Relaxed surfaces of BaMg9Ag2 (I41/amd)

Miller indices refer to the conventional cell with roughly a = 12.2 Å, c = 7.8 Å. A slab's termination, or an adsorbate's site, needn't be the most stable one. Unless it was free, the lattice is the bulk crystal's, which may come from another functional.

A (112) slab (12 Ag, 6 Ba and 54 Mg atoms), relaxed in r2SCAN:
72
Lattice="9.4227 0 0 0 17.1361 0 0 0 27.839" pbc="T T F"
Mg 3.804 6.807 8.21
Ag 3.923 4.118 8.928
Mg 1.058 8.181 9.07
Mg 6.043 8.861 9.074
Mg 4.538 1.391 9.429
Mg 6.619 3.712 9.368
Mg 2.2 13.441 9.47
Mg 4.09 11.161 10.076
Mg 8.602 5.987 10.153
Ba 0.912 2.16 10.261
Ba 5.715 15.016 10.333
Mg 7.208 11.455 10.382
Mg 2.274 5.68 10.508
Ag 3.469 8.401 10.539
Mg 5.529 6.299 10.626
Ag 8.267 8.86 10.649
Mg 0.933 10.817 10.574
Mg 9.117 13.648 11.32
Mg 2.085 15.676 11.447
Mg 6.791 1.505 11.5
Mg 4.298 3.588 11.568
Ag 7.107 4.314 12.13
Mg 1.03 7.944 12.13
Mg 5.756 9.284 12.077
Ag 2.433 12.865 12.198
Mg 4.002 0.598 12.375
Mg 8.729 16.542 12.372
Mg 7.604 7.088 12.823
Mg 2.925 10.125 12.812
Mg 5.176 12.266 12.793
Mg 0.424 4.902 12.853
Mg 2.353 2.759 13.747
Mg 7.114 14.37 13.765
Mg 8.699 2.176 13.919
Ba 3.987 6.455 13.919
Ba 8.699 10.835 13.919
Mg 3.987 14.962 13.919
Ag 1.641 17.123 13.926
Ag 6.334 17.123 13.913
Mg 5.622 2.759 14.092
Mg 0.861 14.37 14.074
Mg 7.551 4.902 14.986
Mg 0.371 7.088 15.016
Mg 5.05 10.125 15.027
Mg 2.798 12.266 15.046
Mg 3.973 0.598 15.464
Mg 8.669 16.542 15.467
Ag 5.542 12.865 15.641
Ag 0.868 4.314 15.709
Mg 6.945 7.944 15.709
Mg 2.219 9.284 15.762
Mg 1.184 1.505 16.339
Mg 3.677 3.588 16.271
Mg 5.89 15.676 16.392
Mg 8.28 13.648 16.519
Mg 2.446 6.299 17.213
Ag 9.131 8.86 17.19
Mg 5.701 5.68 17.331
Ag 4.506 8.401 17.3
Mg 7.042 10.817 17.265
Mg 0.767 11.455 17.457
Ba 2.26 15.016 17.506
Ba 7.063 2.16 17.578
Mg 8.795 5.987 17.686
Mg 3.885 11.161 17.763
Mg 3.437 1.391 18.41
Mg 5.775 13.441 18.369
Mg 1.356 3.712 18.471
Mg 6.917 8.181 18.769
Mg 1.932 8.861 18.765
Ag 4.052 4.118 18.911
Mg 4.171 6.807 19.629

A (411) slab (16 Ag, 8 Ba and 72 Mg atoms), relaxed in r2SCAN with the first 34 atoms held:
96
Lattice="14.4335 0 0 1.3056 14.4945 0 0 0 26.8373" pbc="T T F"
Mg 13.729 14.205 11.673
Mg 11.15 2.628 11.986
Mg 2.739 4.883 11.977
Mg 8.194 9.885 12.007
Mg 3.451 1.952 12.296
Mg 14.929 9.209 12.317
Mg 5.783 4.052 12.359
Mg 7.432 6.861 12.368
Ba 5.447 12.71 12.361
Ag 1.306 11.962 12.705
Mg 8.307 2.568 13.042
Ba 11.598 11.215 13.049
Mg 0.81 0.221 13.093
Mg 9.956 5.377 13.051
Mg 12.288 7.478 13.114
Mg 13 4.546 13.433
Mg 4.59 6.802 13.425
Mg 8.851 14.04 13.404
Mg 3.316 9.719 13.737
Mg 10.388 0.386 14.046
Ag 5.739 1.724 14.081
Ag 12.956 1.724 14.081
Mg 1.09 3.063 14.116
Ag 6.392 8.972 14.081
Mg 9.468 8.224 14.425
Mg 8.194 11.141 14.737
Mg 14.217 13.397 14.729
Mg 3.933 3.904 14.759
Mg 14.929 10.466 15.048
Mg 3.171 0.88 15.12
Mg 10.668 3.228 15.069
Ba 1.185 6.729 15.113
Mg 2.828 12.566 15.111
Ag 11.478 5.981 15.457
Mg 1.546 11.678 8.037
Mg 11.902 4.218 8.064
Mg 10.706 7.124 8.553
Mg 4.465 12.345 8.706
Mg 8.084 0.305 8.762
Ag 13.717 6.264 8.845
Ag 14.287 13.786 9
Mg 11.061 1.364 9.126
Mg 2.192 5.641 9.122
Mg 1.029 8.535 9.175
Ag 6.892 13.639 9.237
Mg 7.047 10.858 9.253
Mg 3.494 0.902 9.418
Mg 7.776 7.92 9.53
Mg 11.704 12.826 9.549
Ba 8.364 4.149 9.584
Mg 10.085 10.058 9.583
Ag 4.157 3.53 10.054
Ba 14.56 2.672 10.241
Mg 5.095 6.211 10.235
Mg 12.639 8.602 10.285
Mg 14.171 11.304 10.339
Mg 2.224 13.531 10.366
Mg 2.813 10.502 10.661
Mg 11.833 5.467 10.772
Mg 8.955 12.646 10.8
Mg 6.243 1.249 11.058
Mg 5.35 9.027 11.309
Ag 9.374 0.442 11.351
Mg 14.661 6.352 11.428
Ag 2.783 7.701 11.407
Ag 10.036 7.703 11.372
Ba 7.337 5.258 15.622
Mg 6.941 13.833 15.716
Mg 5.348 11.062 15.82
Mg 8.071 1.577 15.871
Mg 12.343 8.72 15.87
Mg 4.674 7.971 16.144
Mg 10.036 13.093 16.214
Mg 0.331 0.83 16.293
Mg 13.449 3.678 16.443
Ag 10.053 10.245 16.541
Ag 2.206 2.964 16.777
Mg 7.511 8.958 16.777
Ag 2.816 10.137 16.842
Mg 12.553 11.516 16.899
Mg 5.124 2.156 16.978
Mg 10.019 7.539 17.503
Mg 15.405 12.346 17.507
Mg 4.14 4.976 17.654
Ba 11.232 0.739 17.83
Mg 10.421 4.53 17.768
Mg 12.977 6.456 17.807
Mg 14.733 9.251 17.832
Mg 7.796 11.799 17.876
Ag 6.942 0.213 17.966
Mg 1.176 4.999 18.318
Ba 4.426 13.752 18.422
Mg 7.523 3.243 18.508
Mg 2.939 7.704 18.564
Mg 5.164 9.848 18.587
Mg 6.325 6.841 18.671

A (111) slab (16 Ag, 8 Ba and 72 Mg atoms), relaxed in r2SCAN with the first 38 atoms held:
96
Lattice="14.4335 0 0 -4.2612 13.7902 0 0 0 28.0235" pbc="T T F"
Mg 1.463 2.405 11.674
Mg 9.392 8.241 11.685
Mg 2.175 7.203 12.25
Mg 0.324 9.606 12.239
Mg 11.041 1.701 12.339
Mg 8.198 2.76 12.328
Ba 4.794 4.449 12.289
Mg 9.88 11.344 12.289
Mg 3.824 0.663 12.903
Mg 7.06 9.961 12.892
Ag 0.653 4.842 13.012
Ag -1.478 11.737 13.012
Mg -2.518 9.021 13.121
Mg 4.418 13.513 13.132
Ba 10.945 5.235 13.735
Mg 7.541 6.924 13.696
Mg 4.698 7.982 13.685
Mg 1.598 12.13 13.735
Mg 0.981 0.078 13.785
Mg 13.564 2.481 13.774
Mg 6.348 1.442 14.339
Mg -0.157 7.279 14.35
Ag 2.131 9.075 14.458
Ag 9.347 9.075 14.458
Mg 2.175 2.918 14.578
Mg 4.418 10.871 14.567
Mg 9.392 1.879 15.142
Mg 7.541 4.283 15.131
Mg 2.663 6.021 15.181
Mg -0.437 10.168 15.231
Mg -3.28 11.226 15.22
Ba 7.749 12.916 15.181
Mg -0.157 4.638 15.785
Mg 6.78 9.129 15.796
Ag 5.739 6.414 15.904
Ag 3.608 13.309 15.904
Mg 4.698 3.698 16.013
Mg 11.635 8.189 16.024
Ba 0.788 1.98 8.048
Mg 11.839 3.961 8.09
Mg 8.794 4.852 8.132
Mg 4.114 4.043 8.602
Mg 8.34 7.802 8.827
Ag -0.856 5.945 8.941
Mg 2.08 13.693 8.866
Ag 6.302 5.678 9.126
Mg 11.852 1.224 9.41
Ba -2.41 9.722 9.369
Mg 9.265 12.443 9.378
Mg 6.878 2.894 9.545
Mg 3.819 6.948 9.461
Mg 1.022 8.104 9.5
Mg 3.95 1.38 9.943
Mg 10.963 6.173 9.907
Mg 1.476 5.034 10.134
Mg 8.961 0.671 10.179
Ag 10.048 3.368 10.231
Ag 7.999 10.168 10.296
Ba 3.793 10.606 10.748
Mg 0.301 12.219 10.792
Mg -2.577 13.256 10.8
Mg 13.137 3.696 10.902
Mg 6.257 7.815 10.976
Mg 8.243 5.443 11.09
Mg 6.967 12.614 11.366
Mg -0.911 6.828 11.505
Ag 6.365 0.631 11.589
Ag 13.59 0.591 11.62
Mg 11.915 2.688 16.446
Mg 0.299 1.549 16.481
Mg 8.84 6.865 16.564
Ba -0.539 13.752 16.59
Mg 3.906 8.503 16.652
Mg 2.05 10.912 16.697
Ag 9.386 3.871 17.248
Mg 7.126 2.044 17.296
Ag 2.135 3.68 17.268
Mg 9.326 9.907 17.417
Mg 11.818 5.539 17.504
Mg 5.009 11.307 17.534
Mg 9.87 0.633 17.914
Mg -1.975 10.456 17.966
Mg 10.489 12.717 18.002
Mg 6.838 4.951 18.078
Mg 3.937 5.838 18.078
Ba 0.476 7.585 18.173
Ag 12.858 1.026 18.504
Ag 11.051 8.001 18.597
Mg 2.655 13.204 18.585
Mg -0.472 3.705 18.725
Mg 7.616 12.236 18.766
Mg 4.578 2.708 18.939
Mg 1.49 1.462 19.295
Mg 11.075 3.047 19.359
Mg 9.539 5.819 19.362
Mg 2.202 4.333 19.994
